Relaxed structures from a DFT study of these cases:
- interstitial Cl in Os2Al3 (I4/mmm)
- Cl on Al's site in Os2Al3 (I4/mmm)
- off-center Cl on Os's site in Os2Al3 (I4/mmm)

They can include metastable forms and reference structures, such as a clean host or a free molecule. Learned potentials proposed many of the starting structures, and made any amorphous part.

A periodic cell (Al147ClOs97), relaxed in r2SCAN:
245
Lattice="0 0 -14.1799 10.8683 -10.8683 7.09 -10.8683 -10.8683 -7.09" pbc="T T T"
Os -9.303 -9.303 -19.735
Al -7.765 -13.964 -18.491
Al -10.86 -10.86 -18.491
Al -7.765 -10.878 -18.491
Al -7.76 -7.76 -18.483
Al -6.212 -15.522 -16.955
Al -6.209 -12.421 -16.955
Al -9.312 -9.312 -16.957
Al -6.212 -9.32 -16.955
Al -6.228 -6.228 -16.949
Os -4.66 -17.072 -15.692
Os -7.764 -13.97 -15.692
Os -4.658 -13.971 -15.695
Os -7.764 -10.871 -15.692
Os -4.658 -10.87 -15.695
Os -7.766 -7.766 -15.686
Os -4.66 -7.769 -15.692
Os -4.685 -4.685 -15.678
Al -6.204 -15.52 -14.18
Al -3.108 -15.521 -14.179
Al -6.204 -12.421 -14.181
Al -3.104 -12.421 -14.181
Al -9.312 -9.312 -14.189
Al -6.204 -9.322 -14.18
Al -3.108 -9.321 -14.179
Al -6.212 -6.212 -14.175
Al -3.125 -6.219 -14.168
Al -3.187 -3.187 -14.141
Os -1.553 -17.079 -12.674
Os 1.552 -17.079 -12.662
Os -7.759 -13.972 -12.667
Os -4.657 -13.973 -12.666
Os -1.553 -13.973 -12.668
Os 1.551 -13.973 -12.666
Os -7.759 -10.87 -12.667
Os -4.657 -10.869 -12.666
Os -1.553 -10.869 -12.668
Os 1.551 -10.869 -12.666
Os -4.658 -7.763 -12.662
Os -1.553 -7.763 -12.674
Os 1.552 -7.763 -12.662
Os -7.749 -7.749 -12.682
Os -1.553 -4.644 -12.69
Os -1.553 -1.553 -12.679
Os 1.539 -1.553 -12.69
Os -10.85 -10.85 -12.648
Os -4.671 -4.671 -12.645
Os 1.566 -4.671 -12.645
Al -3.096 -18.634 -11.401
Al -0.009 -18.634 -11.401
Al -3.103 -15.526 -11.404
Al -0.002 -15.526 -11.404
Al 3.101 -15.53 -11.407
Al -9.307 -12.421 -11.386
Al -6.204 -12.421 -11.403
Al -3.103 -12.421 -11.405
Al -0.002 -12.421 -11.405
Al 3.098 -12.421 -11.403
Al -9.267 -9.267 -11.433
Al -6.207 -9.312 -11.407
Al -3.103 -9.316 -11.404
Al -0.002 -9.316 -11.404
Al 3.101 -9.312 -11.407
Al -6.214 -6.214 -11.393
Al -3.096 -6.208 -11.401
Al -0.009 -6.208 -11.401
Al 3.109 -6.214 -11.393
Al -3.113 -3.113 -11.401
Al 0.008 -3.113 -11.401
Al -4.654 -17.081 -9.865
Al -1.553 -17.077 -9.865
Al 1.548 -17.081 -9.865
Al -7.747 -13.986 -9.872
Al -4.655 -13.974 -9.867
Al -1.553 -13.972 -9.867
Al 1.549 -13.974 -9.867
Al 4.642 -13.986 -9.872
Al -7.747 -10.856 -9.872
Al -4.655 -10.868 -9.867
Al -1.553 -10.87 -9.867
Al 1.549 -10.868 -9.867
Al 4.642 -10.856 -9.872
Al -10.748 -10.748 -9.905
Al -4.654 -7.761 -9.865
Al -1.553 -7.764 -9.865
Al 1.548 -7.761 -9.865
Al -7.746 -7.746 -9.859
Al 4.641 -7.746 -9.859
Al -4.661 -4.661 -9.867
Al -1.553 -4.655 -9.864
Al 1.556 -4.661 -9.867
Al -1.553 -1.553 -9.871
Al 1.55 -1.553 -9.864
Os -3.102 -18.632 -8.602
Os -0.003 -18.632 -8.602
Os -6.204 -15.528 -8.602
Os -3.103 -15.526 -8.605
Os -0.002 -15.526 -8.605
Os 3.099 -15.528 -8.602
Os -9.279 -12.421 -8.601
Os -6.202 -12.421 -8.602
Os -3.103 -12.421 -8.604
Os -0.002 -12.421 -8.604
Os 3.096 -12.421 -8.602
Os 6.174 -12.421 -8.601
Os -9.289 -9.289 -8.588
Os -6.204 -9.314 -8.602
Os -3.103 -9.316 -8.605
Os -0.002 -9.316 -8.605
Os 3.099 -9.314 -8.602
Os 6.184 -9.289 -8.588
Os -6.208 -6.208 -8.596
Os -3.102 -6.21 -8.602
Os -0.003 -6.21 -8.602
Os 3.103 -6.208 -8.596
Os -3.104 -3.104 -8.602
Os -0.001 -3.104 -8.602
Os -0.001 -0.001 -8.602
Al -4.651 -17.073 -7.091
Al -1.553 -17.073 -7.091
Al 1.546 -17.073 -7.091
Al -4.653 -13.976 -7.089
Al -1.553 -13.972 -7.091
Al 1.548 -13.976 -7.089
Al 4.649 -13.993 -7.078
Al -4.653 -10.866 -7.089
Al -1.553 -10.87 -7.091
Al 1.548 -10.866 -7.089
Al -10.787 -10.787 -7.051
Al -7.755 -10.849 -7.078
Al 4.649 -10.849 -7.078
Al 7.681 -10.787 -7.051
Al -7.762 -7.762 -7.085
Al -4.651 -7.769 -7.091
Al -1.553 -7.769 -7.091
Al 1.546 -7.769 -7.091
Al 4.656 -7.762 -7.085
Al 7.743 -7.755 -7.078
Al -4.662 -4.662 -7.099
Al -1.553 -4.655 -7.086
Al 1.557 -4.662 -7.099
Al -1.553 -1.553 -7.134
Al 1.55 -1.553 -7.086
Os -3.103 -18.627 -5.577
Os -0.002 -18.627 -5.577
Os -3.104 -15.525 -5.576
Os -0.001 -15.525 -5.576
Os 3.105 -15.526 -5.572
Os -6.211 -12.421 -5.584
Os -3.105 -12.421 -5.578
Os 0 -12.421 -5.578
Os 3.105 -12.421 -5.584
Os 6.224 -12.421 -5.6
Os -6.21 -9.316 -5.572
Os -3.104 -9.317 -5.576
Os -0.001 -9.317 -5.576
Os 3.105 -9.316 -5.572
Os 6.197 -9.303 -5.556
Os 9.316 -9.33 -5.6
Os -6.224 -6.224 -5.592
Os -3.103 -6.215 -5.577
Os -0.002 -6.215 -5.577
Os 3.119 -6.224 -5.592
Os 6.211 -6.21 -5.572
Os -3.124 -3.124 -5.558
Os 0.018 -3.124 -5.558
Al -1.553 -1.553 -4.52
Al -1.553 -20.175 -4.296
Al -1.553 -17.072 -4.313
Al 1.556 -17.075 -4.317
Al -4.657 -13.971 -4.314
Al -1.553 -13.972 -4.315
Al 1.552 -13.971 -4.314
Al 4.66 -13.964 -4.311
Al -4.657 -10.87 -4.314
Al -1.553 -10.87 -4.315
Al 1.552 -10.87 -4.314
Al 4.66 -10.878 -4.311
Al 7.755 -10.86 -4.311
Al -4.661 -7.767 -4.317
Al -1.553 -7.77 -4.313
Al 1.556 -7.767 -4.317
Al 4.654 -7.76 -4.303
Al -4.707 -4.707 -4.343
Al -1.553 -4.667 -4.296
Al 1.602 -4.707 -4.343
Al 4.662 -4.661 -4.317
Al -3.117 -18.616 -2.782
Al 0.012 -18.616 -2.782
Al -3.105 -15.523 -2.777
Al 0 -15.523 -2.777
Al 3.107 -15.522 -2.775
Al -3.104 -12.421 -2.777
Al -0.001 -12.421 -2.777
Al 3.104 -12.421 -2.776
Al 6.213 -12.421 -2.774
Al -3.105 -9.319 -2.777
Al 0 -9.319 -2.777
Al 3.107 -9.32 -2.775
Al 6.207 -9.312 -2.777
Al 9.316 -9.318 -2.774
Al -3.117 -6.226 -2.782
Al 0.012 -6.226 -2.782
Al 3.122 -6.228 -2.769
Al -3.225 -3.225 -2.816
Al 0.12 -3.225 -2.816
Cl -1.553 -1.553 -2.197
Os -1.553 -20.147 -1.511
Os -1.553 -17.07 -1.512
Os 1.555 -17.072 -1.512
Os -1.553 -13.972 -1.514
Os 1.552 -13.971 -1.515
Os 4.659 -13.97 -1.512
Os -1.553 -10.87 -1.514
Os 1.552 -10.87 -1.515
Os 4.659 -10.871 -1.512
Os 7.764 -10.869 -1.512
Os -1.553 -7.772 -1.512
Os 1.555 -7.769 -1.512
Os 4.66 -7.766 -1.506
Os -1.553 -4.695 -1.511
Os 1.579 -4.685 -1.498
Al 0.02 -18.623 0.012
Al 0.002 -15.521 0
Al 3.099 -15.52 -0.001
Al -0.001 -12.421 -0.001
Al 3.099 -12.421 -0.001
Al 6.213 -12.421 0.004
Al 0.002 -9.321 0
Al 3.099 -9.322 -0.001
Al 6.206 -9.312 -0.009
Al 9.316 -9.319 0.004
Al 0.02 -6.219 0.012
Al 3.107 -6.212 0.005
Al 0.082 -3.187 0.039
Al 3.114 -3.125 0.012
Os 4.653 -13.972 1.513
Os 4.653 -10.87 1.513
Os 7.745 -10.85 1.532
Os 4.644 -7.749 1.498
Os 4.658 -4.658 1.518
Al 6.161 -9.267 2.747
Al 6.202 -12.421 2.794
Al 6.207 -6.207 2.773
Al 7.643 -10.748 4.274
